Relaxed structures from a DFT study of one Cu atom on free-standing monolayer 1H-WS2 with a vacancy of one W and all its six S neighbours

They can include metastable forms and reference structures, such as a clean host or a free molecule. Learned potentials proposed many of the starting structures, and made any amorphous part.

A slab (CuS48W26, net moment 1 μB), relaxed in r2SCAN+rVV10:
75
Lattice="14.2655 8.2362 0 -14.2655 8.2362 0 0 0 17" pbc="T T F"
S -4.769 4.544 6.947
S -1.581 4.457 6.945
S 1.507 4.452 6.95
S 7.925 4.592 6.944
S -6.394 7.322 6.945
S -3.192 7.303 6.946
S -0.032 7.297 6.943
S 3.129 7.299 6.946
S 6.335 7.321 6.945
S -8.002 10.064 6.946
S -4.773 10.085 6.945
S -1.595 10.102 6.946
S 1.536 10.098 6.946
S 4.712 10.082 6.944
S 7.936 10.064 6.947
S 6.285 12.821 6.943
S -0.025 13.01 6.944
S -3.016 1.742 6.957
S 2.929 1.72 6.961
S 4.703 4.536 6.95
S -9.669 7.343 6.952
S 9.624 7.361 6.959
S -3.093 12.909 6.957
S 3.04 12.904 6.954
W 1.342 2.646 8.497
W -1.429 2.654 8.5
W 4.638 2.695 8.496
W -3.182 5.448 8.501
W -0.038 5.438 8.5
W 3.116 5.442 8.499
W -6.377 5.481 8.499
W 6.316 5.481 8.498
W 9.542 5.521 8.499
W -11.315 8.132 8.495
W -8.007 8.24 8.497
W -4.787 8.237 8.499
W -1.607 8.242 8.501
W 1.545 8.239 8.5
W 4.726 8.234 8.499
W 7.948 8.241 8.499
W 11.27 8.179 8.499
Cu 14.183 8.223 8.492
W 9.548 10.947 8.499
W -6.379 10.987 8.498
W -3.172 11.022 8.5
W 3.114 11.019 8.5
W 6.315 10.985 8.499
W -0.027 11.056 8.5
W 4.671 13.747 8.498
W -1.559 13.921 8.501
W 1.518 13.934 8.498
S 2.93 1.721 10.037
S 1.51 4.449 10.049
S 4.703 4.534 10.046
S -9.672 7.346 10.042
S 9.623 7.36 10.041
S 11.247 9.977 10.041
S -8.004 10.064 10.048
S -3.095 12.908 10.044
S 3.041 12.906 10.045
S -4.77 4.544 10.052
S -1.581 4.457 10.057
S 7.924 4.591 10.053
S -6.396 7.322 10.052
S -3.193 7.303 10.054
S -0.032 7.296 10.057
S 3.13 7.297 10.053
S 6.336 7.321 10.053
S -4.774 10.086 10.053
S -1.596 10.103 10.054
S 1.537 10.099 10.054
S 4.712 10.081 10.055
S 7.936 10.064 10.052
S 6.285 12.821 10.055
S -0.026 13.014 10.054

A slab (CuS48W26, net moment 1 μB), relaxed in r2SCAN+rVV10:
75
Lattice="14.2655 8.2362 0 -14.2655 8.2362 0 0 0 17" pbc="T T F"
S 2.997 1.732 6.948
S 4.738 4.543 6.946
S -7.952 4.592 6.944
S 7.95 4.592 6.943
S -6.363 7.323 6.946
S -3.161 7.296 6.945
S 0.001 7.286 6.943
S 3.163 7.3 6.944
S 6.367 7.325 6.949
S -7.963 10.067 6.946
S -4.741 10.085 6.943
S -1.565 10.096 6.944
S 1.567 10.1 6.944
S 4.743 10.086 6.946
S -3.082 12.911 6.947
S -1.55 4.435 6.96
S 1.551 4.441 6.954
S -4.736 4.538 6.952
S -9.642 7.362 6.955
S 9.645 7.358 6.957
S 11.271 9.955 6.955
S 7.965 10.069 6.954
S 3.074 12.907 6.953
S -0.008 13.022 6.955
W -1.428 2.613 8.51
W 1.433 2.611 8.499
W 4.69 2.708 8.499
W -3.15 5.445 8.503
W 0.002 5.427 8.501
W 3.151 5.447 8.499
W -9.566 5.525 8.499
W -6.346 5.484 8.502
W 6.345 5.482 8.503
W 9.56 5.519 8.5
W 11.287 8.136 8.509
W -11.289 8.174 8.498
W -7.973 8.242 8.5
W -4.755 8.237 8.499
W -1.575 8.234 8.499
W 1.576 8.236 8.497
W 4.756 8.237 8.5
W 7.976 8.242 8.506
Cu 14.248 8.234 8.499
W 9.579 10.94 8.509
W -6.346 10.99 8.497
W -3.14 11.023 8.495
W 3.14 11.022 8.497
W 6.342 10.992 8.501
W -0.002 11.062 8.492
W -1.576 13.943 8.493
W 1.545 13.93 8.491
S -1.549 4.447 10.047
S 1.555 4.441 10.043
S -9.645 7.36 10.044
S 11.272 9.957 10.043
S -1.564 10.1 10.046
S 1.562 10.103 10.048
S -3.072 12.909 10.045
S 3.065 12.913 10.04
S -0.01 13.02 10.045
S 2.997 1.731 10.051
S -4.737 4.545 10.056
S 4.736 4.543 10.052
S -7.956 4.595 10.057
S 7.95 4.589 10.057
S -6.363 7.327 10.055
S -3.16 7.302 10.054
S 0.001 7.291 10.055
S 3.16 7.301 10.053
S 6.362 7.324 10.056
S 9.639 7.348 10.054
S -7.963 10.068 10.052
S -4.739 10.088 10.051
S 4.738 10.087 10.054
S 7.96 10.07 10.056

A slab (CuS48W26, net moment 3 μB), relaxed in r2SCAN+rVV10:
75
Lattice="14.2655 8.2362 0 -14.2655 8.2362 0 0 0 17" pbc="T T F"
S -4.718 4.525 6.95
S -1.548 4.47 6.947
S 1.546 4.47 6.947
S 4.716 4.524 6.95
S -7.934 4.58 6.944
S 7.932 4.579 6.944
S -9.623 7.341 6.947
S -6.356 7.314 6.946
S -3.158 7.312 6.946
S -0.001 7.314 6.944
S 3.156 7.312 6.945
S 6.354 7.314 6.945
S 9.621 7.341 6.947
S -4.755 10.083 6.946
S 4.753 10.083 6.946
S 7.988 10.06 6.949
S -3.097 12.898 6.947
S 3.096 12.898 6.947
S -2.926 1.689 6.95
S 2.925 1.69 6.951
S -7.989 10.059 6.95
S -1.56 10.125 6.95
S 1.559 10.125 6.95
S -0.001 13.093 6.951
W -4.648 2.683 8.499
W -1.38 2.665 8.5
W 1.378 2.666 8.5
W 4.646 2.683 8.5
W -0.001 5.447 8.5
W -9.55 5.513 8.5
W -6.329 5.471 8.5
W -3.145 5.455 8.5
W 3.143 5.454 8.5
W 6.327 5.471 8.5
W 9.548 5.513 8.5
W -11.27 8.098 8.5
W 11.269 8.098 8.499
W -7.971 8.232 8.5
W -4.756 8.236 8.5
W 4.754 8.236 8.5
W 7.969 8.232 8.499
W -1.575 8.257 8.5
W 1.574 8.257 8.5
W -6.364 10.98 8.5
W -3.152 11.022 8.501
W 3.15 11.022 8.5
W 6.362 10.981 8.5
W -0.001 11.106 8.501
W -1.619 13.945 8.502
W 1.617 13.946 8.501
Cu -0.002 16.465 8.501
S -2.927 1.689 10.049
S 2.926 1.69 10.049
S -4.718 4.524 10.05
S 4.716 4.524 10.05
S -7.99 10.059 10.05
S 7.988 10.059 10.049
S -1.548 4.47 10.053
S 1.546 4.47 10.053
S -7.933 4.58 10.056
S 7.931 4.579 10.056
S -9.623 7.341 10.054
S -6.356 7.314 10.055
S -3.158 7.311 10.055
S 0 7.314 10.056
S 3.156 7.312 10.054
S 6.355 7.314 10.054
S 9.621 7.341 10.052
S -4.755 10.083 10.055
S -1.56 10.125 10.05
S 1.559 10.125 10.05
S 4.753 10.083 10.055
S -3.098 12.897 10.054
S 3.096 12.898 10.054
S -0.001 13.092 10.05

A slab (S48W26, net moment 2 μB), relaxed in r2SCAN+rVV10:
74
Lattice="14.2655 8.2362 0 -14.2655 8.2362 0 0 0 17" pbc="T T F"
S -1.538 4.536 6.921
S 1.548 4.545 6.916
S 4.705 4.522 6.948
S -7.9 4.561 6.941
S -9.574 7.308 6.926
S -6.347 7.306 6.942
S -3.158 7.322 6.942
S 3.16 7.332 6.942
S 6.345 7.309 6.942
S 9.568 7.3 6.921
S 0.002 7.356 6.939
S -4.769 10.069 6.942
S -1.564 10.136 6.949
S 4.764 10.08 6.942
S -6.37 12.792 6.939
S -3.162 12.859 6.917
S 3.149 12.873 6.926
S -2.881 1.663 6.994
S 2.898 1.68 6.986
S -4.702 4.514 6.951
S -8.005 10.051 6.951
S 1.558 10.143 6.952
S 8.005 10.051 6.95
S -0.006 13.122 6.986
W -4.638 2.677 8.499
W 4.639 2.688 8.5
W -1.354 2.815 8.5
W 1.37 2.826 8.5
W -9.508 5.489 8.5
W -6.307 5.465 8.5
W -3.139 5.472 8.5
W 0.005 5.504 8.5
W 3.146 5.482 8.499
W 6.307 5.467 8.499
W -11.16 8.036 8.5
W 11.151 8 8.499
W -7.958 8.217 8.5
W -4.758 8.231 8.5
W 4.758 8.241 8.499
W 7.957 8.217 8.499
W -1.582 8.276 8.5
W 1.582 8.28 8.499
W -6.38 10.962 8.5
W -3.175 11.007 8.5
W 3.17 11.019 8.5
W 6.378 10.965 8.499
W -0.008 11.111 8.5
W -4.764 13.715 8.5
W -1.763 13.873 8.501
W 1.726 13.883 8.501
S -2.881 1.663 10.004
S 2.899 1.681 10.014
S -4.702 4.514 10.048
S -8.005 10.051 10.048
S 1.558 10.142 10.048
S 8.005 10.05 10.047
S -0.006 13.121 10.015
S -1.538 4.536 10.078
S 1.548 4.546 10.083
S 4.705 4.522 10.05
S -7.9 4.56 10.058
S -9.574 7.308 10.074
S -6.348 7.305 10.058
S -3.158 7.322 10.057
S 3.16 7.331 10.057
S 6.345 7.309 10.057
S 9.568 7.3 10.077
S 0.002 7.356 10.06
S -4.77 10.069 10.057
S -1.565 10.136 10.051
S 4.765 10.08 10.057
S -6.371 12.792 10.06
S -3.163 12.858 10.084
S 3.149 12.872 10.075
